Relaxed structures: P42/mnm IrO2(100) on I4/mmm TiAl3(112)

6 cells of IrO2(100) on 3 of TiAl3(112), with [01-1] along [1-10]; the film is strained by −1.4% and −2.0% in the plane and +2.3% along its normal. The learned potential PET-MAD placed the film on the substrate, for up to three pairs of terminations. DFT then relaxed up to 6 Å on each side of the interface, with the rest of the substrate held and the rest of the film rigid, and the same atoms of each slab alone.

The strained slab of P42/mnm IrO2(100) alone (36 Ir and 72 O atoms), relaxed in r2SCAN+rVV10:
108
Lattice="0 5.3961 0 -15.1633 0 0 0 0 26.88" pbc="T T F"
O -7.714 0.18 6.778
O -0.133 0.18 6.779
O -12.769 1.979 6.779
O -5.187 1.979 6.779
O -10.242 3.777 6.779
O -2.66 3.777 6.779
Ir -14.441 1.655 7.697
Ir -6.859 1.655 7.696
Ir -11.914 3.454 7.696
Ir -4.332 3.454 7.696
Ir -9.386 5.253 7.696
Ir -1.805 5.253 7.696
O -8.684 1.544 8.51
O -1.102 1.544 8.51
O -13.738 3.343 8.51
O -6.157 3.343 8.51
O -11.211 5.142 8.51
O -3.629 5.142 8.51
O -13.761 0.673 9.219
O -6.179 0.673 9.219
O -11.234 2.471 9.219
O -3.652 2.472 9.219
O -8.706 4.271 9.218
O -1.126 4.27 9.219
Ir -11.933 0.778 9.987
Ir -4.352 0.779 9.986
Ir -9.406 2.578 9.986
Ir -1.825 2.577 9.987
Ir -14.462 4.377 9.986
Ir -6.879 4.376 9.987
O -10.152 0.948 10.843
O -2.571 0.948 10.843
O -7.625 2.746 10.843
O -0.043 2.747 10.843
O -12.68 4.545 10.843
O -5.098 4.545 10.843
O -7.629 0.054 11.45
O -0.047 0.053 11.45
O -12.684 1.853 11.449
O -5.102 1.852 11.45
O -10.156 3.651 11.45
O -2.575 3.651 11.45
Ir -14.46 1.674 12.297
Ir -6.878 1.674 12.297
Ir -11.932 3.473 12.297
Ir -4.351 3.473 12.297
Ir -9.405 5.272 12.297
Ir -1.823 5.272 12.297
O -8.645 1.486 13.165
O -1.063 1.486 13.165
O -13.7 3.284 13.165
O -6.118 3.284 13.165
O -11.172 5.083 13.165
O -3.591 5.083 13.165
O -13.7 0.589 13.72
O -6.118 0.589 13.72
O -11.173 2.388 13.72
O -3.591 2.388 13.72
O -8.646 4.186 13.72
O -1.064 4.186 13.72
Ir -11.933 0.782 14.586
Ir -4.351 0.782 14.586
Ir -9.406 2.58 14.586
Ir -1.824 2.58 14.586
Ir -14.46 4.379 14.586
Ir -6.879 4.379 14.586
O -10.161 0.964 15.45
O -2.579 0.964 15.45
O -7.634 2.762 15.45
O -0.052 2.762 15.45
O -12.688 4.561 15.45
O -5.106 4.561 15.45
O -7.631 0.062 16.026
O -0.049 0.062 16.026
O -12.685 1.861 16.026
O -5.103 1.861 16.026
O -10.158 3.659 16.026
O -2.576 3.659 16.026
Ir -14.463 1.689 16.891
Ir -6.881 1.689 16.891
Ir -11.936 3.487 16.891
Ir -4.354 3.487 16.891
Ir -9.409 5.286 16.891
Ir -1.827 5.286 16.891
O -8.68 1.545 17.715
O -1.098 1.545 17.715
O -13.735 3.344 17.715
O -6.153 3.344 17.715
O -11.207 5.143 17.715
O -3.626 5.143 17.715
O -13.71 0.619 18.331
O -6.129 0.619 18.331
O -11.183 2.418 18.331
O -3.602 2.418 18.331
O -8.656 4.216 18.331
O -1.074 4.216 18.331
Ir -11.906 0.758 19.194
Ir -4.324 0.758 19.194
Ir -9.379 2.556 19.194
Ir -1.797 2.556 19.194
Ir -14.433 4.355 19.194
Ir -6.851 4.355 19.194
O -10.335 1.222 20.218
O -2.753 1.222 20.218
O -7.808 3.021 20.218
O -0.226 3.021 20.218
O -12.862 4.82 20.218
O -5.28 4.82 20.218
